Relaxed surfaces of Mo3Ti2Si3 (I4/m)

Miller indices refer to the conventional cell with roughly a = 9.8 Å, c = 4.9 Å. A slab's termination, or an adsorbate's site, needn't be the most stable one. Unless it was free, the lattice is the bulk crystal's, which may come from another functional.

A (101) slab (18 Mo, 18 Si and 12 Ti atoms), relaxed in r2SCAN:
48
Lattice="7.2883 0 0 0.8339 7.2404 0 0 0 27.2108" pbc="T T F"
Ti 7.044 2.731 7.606
Si 4.808 6.445 7.944
Si 0.376 0.292 7.978
Ti 2.69 1.48 8.118
Mo 4.626 3.956 8.094
Si 1.885 3.895 8.398
Mo 7.05 5.395 8.506
Mo 5.353 1.108 8.932
Mo 2.694 6.049 9.495
Si 6.157 3.318 10.021
Mo 0.922 1.79 10.176
Mo 3.618 3.254 10.228
Si 7.724 6.915 10.32
Ti 5.354 5.734 10.477
Si 3.201 0.721 10.688
Ti 0.948 4.446 11.025
Ti 5.479 1.322 11.78
Si 3.238 5.021 12.107
Ti 1.96 7.22 12.409
Mo 2.817 2.515 12.505
Si 6.886 6.121 12.53
Mo 5.515 3.933 12.635
Si 7.561 2.401 12.853
Mo 4.546 6.911 13.268
Mo 1.075 4.596 13.943
Si 4.514 1.866 14.357
Mo 6.56 0.334 14.576
Mo 1.97 1.752 14.706
Si 6.023 5.387 14.681
Ti 3.661 4.287 14.802
Si 2.382 6.486 15.104
Ti 6.596 2.945 15.431
Ti 4.673 7.062 16.186
Si 1.586 3.547 16.523
Ti 7.555 5.773 16.734
Si 5.185 4.593 16.891
Mo 1.169 1.013 16.983
Mo 3.864 2.478 17.035
Si 5.918 0.949 17.189
Mo 2.926 5.458 17.715
Mo 6.722 3.159 18.279
Mo 5.859 6.112 18.704
Si 2.902 0.372 18.813
Mo 0.161 0.312 19.117
Ti 2.097 2.787 19.093
Si 4.411 3.975 19.233
Si 0.812 5.062 19.267
Ti 5.031 1.537 19.605

A (001) slab (30 Mo, 30 Si and 20 Ti atoms), relaxed in r2SCAN:
80
Lattice="9.6997 0 0 0 9.6997 0 0 0 27.0261" pbc="T T F"
Mo 0 4.85 7.45
Si 4.85 4.85 7.469
Si 3.213 1.667 8.634
Si 8.015 3.202 8.57
Si 1.685 6.498 8.57
Si 6.487 8.033 8.634
Ti 7.493 0.681 8.731
Ti 0.706 2.273 8.655
Mo 2.695 4.185 8.715
Mo 7.004 5.515 8.715
Ti 8.994 7.426 8.655
Ti 2.207 9.019 8.731
Mo 5.519 2.732 8.812
Mo 4.18 6.968 8.812
Mo 4.85 0 9.58
Si 0 0 9.744
Mo 0 4.85 9.77
Si 4.85 4.85 9.88
Si 6.437 1.566 11.041
Si 3.262 8.134 11.041
Mo 2.109 0.721 11.062
Mo 8.991 2.134 11.072
Ti 4.11 2.673 11.068
Si 1.605 3.254 11.063
Ti 7.04 4.079 11.056
Ti 2.66 5.621 11.056
Si 8.095 6.445 11.063
Ti 5.59 7.026 11.068
Mo 0.708 7.565 11.072
Mo 7.59 8.979 11.062
Mo 4.85 0 12.236
Si 0 0 12.255
Mo 0 4.85 12.298
Si 4.85 4.85 12.309
Ti 7.527 0.759 13.513
Si 3.285 1.592 13.513
Ti 0.762 2.169 13.513
Mo 5.596 2.723 13.513
Si 8.088 3.257 13.513
Mo 2.713 4.099 13.513
Mo 6.987 5.6 13.513
Si 1.612 6.442 13.513
Mo 4.104 6.977 13.513
Ti 8.938 7.53 13.513
Si 6.415 8.108 13.513
Ti 2.172 8.941 13.513
Mo 0 4.85 14.728
Si 4.85 4.85 14.717
Si 0 0 14.771
Mo 4.85 0 14.79
Mo 2.109 0.721 15.964
Si 6.437 1.566 15.986
Mo 8.991 2.134 15.954
Ti 4.11 2.673 15.958
Si 1.605 3.254 15.963
Ti 7.04 4.079 15.97
Ti 2.66 5.621 15.97
Si 8.095 6.445 15.963
Ti 5.59 7.026 15.958
Mo 0.708 7.565 15.954
Si 3.262 8.134 15.986
Mo 7.59 8.979 15.964
Si 4.85 4.85 17.147
Si 0 0 17.282
Mo 0 4.85 17.256
Mo 4.85 0 17.446
Mo 5.519 2.732 18.214
Mo 4.18 6.968 18.214
Ti 7.493 0.681 18.295
Mo 2.695 4.185 18.311
Mo 7.004 5.515 18.311
Ti 2.207 9.019 18.295
Si 3.213 1.667 18.393
Ti 0.706 2.273 18.372
Ti 8.994 7.426 18.372
Si 6.487 8.033 18.393
Si 8.015 3.202 18.456
Si 1.685 6.498 18.456
Mo 0 4.85 19.576
Si 4.85 4.85 19.557

A (211) slab (24 Mo, 24 Si and 16 Ti atoms), relaxed in r2SCAN:
64
Lattice="7.2883 0 0 -2.5016 9.7714 0 0 0 27.7085" pbc="T T F"
Si 3.115 5.038 7.482
Ti 1.012 3.622 7.652
Si 6.116 2.305 8.033
Si -1.168 7.222 8.073
Mo 3.648 2.394 8.166
Mo 5.433 4.833 8.609
Mo 1.051 6.177 8.67
Ti 0.221 9.417 8.753
Ti 3.653 6.893 9.226
Mo 0.877 1.696 9.429
Mo 5.345 0.364 9.518
Si -2.144 8.969 9.572
Mo 2.796 3.982 9.789
Si 0.205 4.359 10.113
Si 1.571 8.133 10.529
Si 3.184 1.596 10.574
Ti 5.447 2.86 10.564
Ti -0.766 6.969 10.702
Si 4.538 5.4 11.122
Si 6.89 0.799 11.424
Mo 1.976 5.71 11.412
Mo 3.86 8.111 11.797
Mo -0.613 9.537 11.777
Ti 1.114 2.863 12.019
Ti 4.513 0.438 12.433
Mo 3.703 3.515 12.679
Mo -0.73 4.973 12.657
Mo 1.14 7.376 13.012
Si 6.034 2.477 13.062
Si -1.412 7.662 13.329
Ti 3.844 6.171 13.739
Si 2.409 1.639 13.853
Si 1.544 4.971 13.856
Ti 0.109 0.438 13.969
Si 2.863 8.719 14.38
Si 5.208 4.133 14.646
Mo 0.312 9.005 14.696
Mo 0.249 3.094 15.029
Mo 4.683 1.637 15.051
Ti -0.56 6.172 15.275
Ti 2.839 3.746 15.689
Mo 2.064 6.844 15.932
Mo 4.88 8.27 15.911
Mo 1.977 0.899 16.296
Si 4.352 5.81 16.284
Si 6.703 1.209 16.586
Ti 2.217 9.412 17.007
Ti 5.794 3.75 17.144
Si 0.768 5.013 17.134
Si -0.12 8.248 17.179
Si 3.747 2.251 17.595
Mo 1.157 2.627 17.919
Si 3.596 7.412 18.136
Mo -1.392 6.246 18.191
Mo 3.076 4.913 18.279
Ti -2.202 9.488 18.483
Mo 2.902 0.433 19.039
Ti 1.23 6.964 18.955
Mo 5.808 1.777 19.1
Mo 0.305 4.215 19.542
Si 2.619 9.159 19.636
Si 5.126 4.305 19.676
Ti 2.941 2.987 20.056
Si 0.838 1.572 20.227

A (112) slab (30 Mo, 30 Si and 20 Ti atoms), relaxed in r2SCAN:
80
Lattice="7.2883 0 0 0 13.7174 0 0 0 27.2206" pbc="T T F"
Ti 2.602 1.134 7.626
Si 0.294 0.001 7.812
Si 3.964 12.651 8.072
Mo 5.313 1.017 8.568
Si 6.113 3.438 8.825
Ti 6.146 9.005 8.837
Mo 3.621 3.258 8.895
Mo 6.212 11.759 8.885
Mo 3.771 10.322 8.965
Si 1.033 10.285 9.298
Mo 0.867 2.02 9.365
Ti 1.003 4.769 9.421
Mo 1.851 12.687 9.615
Ti 1.904 7.894 9.763
Si 3.261 5.738 10.044
Si 6.828 6.823 9.961
Si 6.901 0.026 10.187
Si 3.153 1.135 10.217
Mo 4.55 7.865 10.667
Ti 4.53 12.715 10.672
Ti 5.464 2.029 11.019
Mo 5.474 4.867 10.956
Si 5.323 10.276 11.001
Mo 2.82 3.469 11.231
Mo 2.779 10.268 11.217
Mo 0.092 8.858 11.625
Ti 0.112 11.629 11.607
Si 0.257 3.447 11.688
Ti 1.127 1.013 12.018
Mo 1.059 5.882 11.956
Si 6.062 6.868 12.415
Si 2.406 12.538 12.42
Si 2.374 8.03 12.471
Si 6.055 13.704 12.49
Mo 3.7 0.994 12.93
Ti 3.674 5.848 12.872
Si 4.517 3.43 13.215
Ti 4.668 8.919 13.301
Mo 4.682 11.676 13.283
Mo 1.981 3.429 13.612
Mo 1.971 10.288 13.609
Mo 6.559 2.041 13.938
Ti 6.573 4.798 13.92
Si 6.725 10.287 14.005
Ti 0.279 7.87 14.349
Mo 0.252 12.723 14.29
Si 5.186 0.014 14.731
Si 1.579 5.687 14.749
Si 1.547 1.18 14.801
Si 5.18 6.849 14.805
Ti 2.826 12.704 15.203
Mo 2.894 7.836 15.265
Si 3.696 10.27 15.532
Ti 3.841 2.088 15.614
Mo 3.861 4.859 15.596
Mo 1.173 3.449 16.004
Mo 1.133 10.248 15.99
Si 5.919 3.442 16.219
Ti 5.777 11.688 16.202
Mo 5.767 8.85 16.264
Ti 6.711 1.002 16.548
Mo 6.691 5.852 16.553
Si 0.8 12.582 17.004
Si 4.34 13.692 17.033
Si 0.691 7.98 17.177
Si 4.413 6.895 17.259
Ti 2.049 5.823 17.457
Mo 2.102 1.031 17.606
Ti 2.949 8.948 17.8
Si 2.92 3.432 17.923
Mo 3.086 11.697 17.855
Mo 5.029 1.959 18.335
Mo 0.182 3.396 18.255
Mo 0.332 10.459 18.325
Ti 5.095 4.712 18.383
Si 5.129 10.279 18.396
Mo 5.928 12.7 18.652
Si 7.277 1.066 19.148
Si 3.659 13.716 19.409
Ti 1.351 12.583 19.595

A (231) slab (30 Mo, 30 Si and 20 Ti atoms), relaxed in r2SCAN:
80
Lattice="7.2883 0 0 -3.119 13.4756 0 0 0 25.7091" pbc="T T F"
Si 3.333 2.19 7.474
Si 0.393 4.428 7.512
Mo -1.151 11.029 7.703
Si 1.403 11.515 7.687
Mo -1.015 6.629 7.835
Ti 0.756 8.971 7.803
Mo 5.331 0.676 7.929
Ti 5.378 3.584 8.231
Ti 3.66 7.423 8.186
Si -2.808 12.942 8.406
Ti 0.913 2.104 8.505
Si 1.31 6.454 8.521
Mo -0.285 13.206 8.649
Mo 2.771 4.371 8.74
Mo 3.492 10.363 8.654
Si -1.644 8.948 8.782
Si 4.903 5.821 9.701
Si 2.099 8.52 9.892
Mo 3.615 1.704 9.952
Mo 0.589 10.591 10.029
Ti 2.415 12.833 10.042
Si 6.208 2.065 10.088
Mo -0.054 4.771 10.091
Ti -2.002 11.401 10.435
Ti -0.271 7.529 10.487
Mo 0.955 0.765 10.929
Si 1.919 3.406 10.891
Ti 2.612 6.16 10.905
Mo 4.403 8.413 10.999
Mo 4.48 3.704 11.105
Si 2.909 10.474 11.087
Si 0.068 13.013 11.227
Si -0.735 9.857 12.047
Mo 5.378 1.101 12.342
Mo 5.311 5.739 12.253
Si 3.761 12.5 12.269
Ti -0.122 3.341 12.433
Mo 1.556 8.746 12.415
Si 0.581 6.084 12.478
Ti 2.784 1.903 12.818
Ti 1.385 11.573 12.892
Si 3.589 7.391 13.231
Mo 2.613 4.73 13.294
Ti 4.291 10.135 13.276
Si 0.408 0.975 13.44
Mo -1.209 12.375 13.367
Mo -1.142 7.737 13.456
Si 4.904 3.619 13.663
Si 4.102 0.462 14.483
Si 1.26 3.001 14.622
Mo -0.31 9.772 14.604
Mo -0.234 5.063 14.71
Ti 1.557 7.315 14.804
Si 2.25 10.07 14.818
Mo 3.215 12.711 14.78
Ti 4.441 5.947 15.222
Ti 6.171 2.074 15.274
Mo 4.223 8.705 15.619
Si -2.039 11.411 15.622
Ti 1.755 0.643 15.667
Mo 3.58 2.885 15.681
Si 2.071 4.955 15.817
Mo 0.555 11.772 15.757
Si -0.734 7.655 16.008
Si 5.814 4.528 16.928
Mo 1.398 9.105 16.969
Mo 4.454 0.27 17.06
Mo 0.677 3.113 17.056
Si 2.859 7.022 17.188
Ti 3.256 11.371 17.204
Si 6.977 0.534 17.303
Ti 0.509 6.053 17.523
Ti -1.209 9.891 17.478
Mo -1.162 12.8 17.78
Ti 3.413 4.504 17.906
Mo 5.184 6.846 17.874
Si 2.767 1.961 18.022
Mo 5.32 2.447 18.006
Si 3.776 9.047 18.197
Si 0.837 11.285 18.235

A (121) slab (24 Mo, 24 Si and 16 Ti atoms), relaxed in r2SCAN:
64
Lattice="7.2883 0 0 2.5016 9.7714 0 0 0 27.72" pbc="T T F"
Si 3.297 3.38 7.493
Mo 5.428 2.003 7.728
Si 0.389 0.724 7.981
Si 7.636 5.672 8.107
Mo 2.908 0.583 8.176
Ti 0.943 3.211 8.524
Ti 5.352 4.563 8.596
Mo 6.265 7.796 8.898
Mo 2.756 5.21 9.28
Ti 5.547 0.096 9.382
Ti 3.654 8.45 9.392
Si 8.603 7.28 9.601
Mo 3.631 2.334 9.796
Si 6.24 2.702 10.094
Si 4.885 6.457 10.526
Mo 1 1.208 10.584
Si 5.756 9.743 10.641
Mo 7.22 5.327 10.693
Si 1.908 3.765 11.133
Mo 4.47 4.046 11.418
Si 9.401 8.959 11.421
Ti 2.61 6.423 11.826
Ti 7.042 7.868 11.755
Mo 5.394 1.199 12.015
Mo 4.409 8.572 12.472
Ti 7.167 3.354 12.642
Ti 2.802 1.877 12.677
Si 0.42 0.809 13.042
Mo 5.308 5.728 13.012
Si 7.868 6.004 13.332
Mo 2.604 4.494 13.803
Si 6.567 9.744 13.831
Si 4.89 3.332 13.889
Mo 8.853 8.582 13.917
Si 3.59 7.072 14.388
Si 1.248 2.496 14.678
Mo 6.15 7.349 14.708
Ti 6.154 1.428 15.043
Ti 4.29 9.722 15.078
Mo 7.049 4.504 15.248
Mo 3.561 2.106 15.705
Ti 8.848 6.653 15.894
Ti 4.415 5.208 15.965
Si 2.057 4.117 16.299
Mo 6.988 9.031 16.302
Si 9.55 9.311 16.587
Mo 4.238 7.749 17.027
Mo 0.667 2.097 17.136
Si 5.701 3.333 17.079
Si 6.572 6.62 17.194
Si 2.716 0.603 17.626
Mo 5.325 0.97 17.924
Si 2.855 5.796 18.119
Ti 3.409 3.208 18.338
Ti 7.804 4.626 18.328
Mo 8.701 7.866 18.44
Mo 5.193 5.28 18.822
Ti 6.105 8.513 19.124
Ti 0.725 0.094 19.196
Mo 6.048 2.722 19.544
Si 3.821 7.404 19.613
Si 1.279 2.581 19.739
Mo 3.528 1.302 19.991
Si 8.161 9.696 20.227

A (321) slab (30 Mo, 30 Si and 20 Ti atoms), relaxed in r2SCAN:
80
Lattice="7.2883 0 0 3.119 13.4756 0 0 0 25.7008" pbc="T T F"
Si 3.106 4.172 7.45
Si 6.095 6.361 7.482
Si 1.983 0.096 7.68
Ti 7.559 8.52 7.679
Mo 7.61 13.053 7.655
Ti 1.062 2.681 7.855
Mo 5.709 10.983 7.95
Mo 8.356 5.575 8.293
Si 5.153 8.513 8.449
Mo 2.79 9.461 8.357
Si 6.127 1.465 8.469
Mo 5.448 4.167 8.561
Ti 3.001 12.36 8.592
Mo 3.648 1.749 8.655
Ti 3.639 6.39 8.682
Si 8.077 10.942 8.707
Si 8.848 7.846 9.728
Mo 2.79 3.697 9.939
Si 4.362 10.471 9.928
Ti 5.909 12.585 9.981
Mo 0.889 1.329 10.061
Si 7.512 4.105 10.09
Ti 6.515 6.801 10.084
Mo 6.667 9.593 10.498
Mo 8.5 13.41 10.481
Ti 5.487 2.757 10.878
Si 4.543 5.369 10.874
Mo 3.871 8.144 10.893
Ti 9.286 10.362 10.981
Mo 1.973 5.709 11.096
Si 3.524 12.485 11.107
Si 3.217 1.531 11.205
Si 7.194 11.872 12.056
Si 6.88 1 12.255
Ti 1.111 3.123 12.345
Mo 8.422 7.724 12.256
Mo 6.573 5.302 12.455
Si 5.886 8.111 12.467
Ti 4.891 10.731 12.467
Mo 3.715 3.891 12.829
Mo 1.906 0.103 12.872
Ti 3.849 6.739 13.234
Si 2.854 9.358 13.233
Mo 9.455 12.168 13.246
Ti 4.509 0.871 13.356
Si 6.029 2.994 13.446
Mo 7.606 9.745 13.445
Si 1.546 5.597 13.645
Si 2.404 2.463 14.496
Si 5.215 4.985 14.594
Mo 6.766 11.76 14.605
Ti 6.742 7.107 14.72
Ti 7.422 1.237 14.823
Mo 4.869 9.325 14.808
Si 4.197 12.101 14.827
Mo 7.528 4.06 15.22
Mo 2.072 7.876 15.203
Mo 4.731 2.665 15.64
Ti 9.513 10.668 15.616
Si 8.516 13.365 15.611
Ti 2.831 4.884 15.719
Mo 2.831 0.297 15.761
Si 4.378 6.998 15.773
Si 7.18 9.624 15.972
Mo 1.972 2.245 17.046
Si 7.951 6.527 16.993
Ti 5.1 11.08 17.019
Ti 5.739 5.11 17.109
Mo 3.292 13.303 17.14
Si 6.782 2.529 17.231
Mo 5.949 8.008 17.344
Si 3.587 8.957 17.252
Mo 7.672 11.894 17.408
Ti 4.558 1.313 17.846
Mo 3.03 6.486 17.75
Si 3.638 3.898 18.021
Mo 1.129 4.417 18.045
Ti 8.468 8.949 18.022
Si 2.645 11.108 18.219
Si 5.634 13.297 18.251

A (411) slab (30 Mo, 30 Si and 20 Ti atoms), relaxed in r2SCAN:
80
Lattice="10.0865 0 0 1.0487 10.8302 0 0 0 24.5016" pbc="T T F"
Si 7.384 6.142 7.433
Mo 6.939 0.636 7.71
Mo 2.767 7.848 7.654
Si 10.426 8.575 7.674
Si 2.729 1.567 7.94
Ti 4.908 5.065 7.936
Si 9.15 1.699 8.009
Ti 0.821 3.501 8.071
Mo 5.283 10.192 8.145
Mo 7.454 3.722 8.156
Si 5.429 7.609 8.227
Ti 7.804 8.643 8.176
Ti 2.12 10.451 8.189
Si 2.261 5.586 8.39
Mo 5.196 2.072 8.591
Mo 9.68 6.237 8.615
Mo 3.28 3.464 9.522
Mo 9.696 10.388 9.453
Si 3.746 8.891 9.616
Si 5.912 0.027 9.885
Ti 1.45 7.738 9.913
Si 9.067 4.188 10.038
Ti 7.086 6.247 10.049
Mo 0.643 1.836 10.055
Si 5.707 4.101 10.148
Ti 7.597 2.061 10.209
Mo 4.041 6.375 10.17
Ti 3.196 0.518 10.347
Si 8.798 8.157 10.47
Mo 1.449 4.75 10.656
Mo 6.01 8.697 10.734
Si 1.922 10.176 10.709
Mo 5.112 2.051 11.606
Si 9.183 0.648 11.713
Mo 9.708 6.06 11.712
Si 2.332 2.687 11.842
Ti 7.937 10.279 12.136
Mo 7.203 4.446 12.189
Si 2.067 6.695 12.23
Ti 3.527 8.785 12.223
Ti 3.993 4.64 12.279
Si 5.453 6.73 12.272
Mo 10.404 8.979 12.313
Ti 9.67 3.145 12.366
Si 5.188 10.738 12.66
Si 7.375 1.946 12.789
Mo 7.899 7.365 12.789
Mo 1.359 0.543 12.895
Si 5.598 3.249 13.792
Mo 1.51 4.728 13.767
Mo 6.071 8.674 13.846
Si 8.808 5.268 14.032
Ti 3.276 2.077 14.154
Ti 8.961 0.534 14.293
Mo 3.479 7.05 14.332
Mo 5.828 0.759 14.446
Si 1.813 9.324 14.354
Ti 10.52 7.178 14.453
Si 8.54 9.237 14.463
Si 0.559 2.567 14.617
Ti 6.07 5.687 14.588
Si 3.774 4.534 14.886
Mo 7.911 3.037 15.049
Mo 4.24 9.961 14.98
Mo 1.276 0.523 15.911
Mo 7.927 7.188 15.886
Si 5.259 7.839 16.111
Ti 5.4 2.974 16.313
Ti 9.803 4.781 16.326
Si 2.091 5.816 16.274
Mo 10.153 9.703 16.346
Mo 2.237 3.233 16.356
Ti 6.699 9.924 16.431
Si 7.408 0.896 16.493
Si 3.742 1.028 16.562
Ti 2.612 8.359 16.565
Mo 9.619 1.959 16.792
Si 7.181 4.85 16.828
Mo 4.753 5.576 16.848
Si 10.222 7.283 17.069
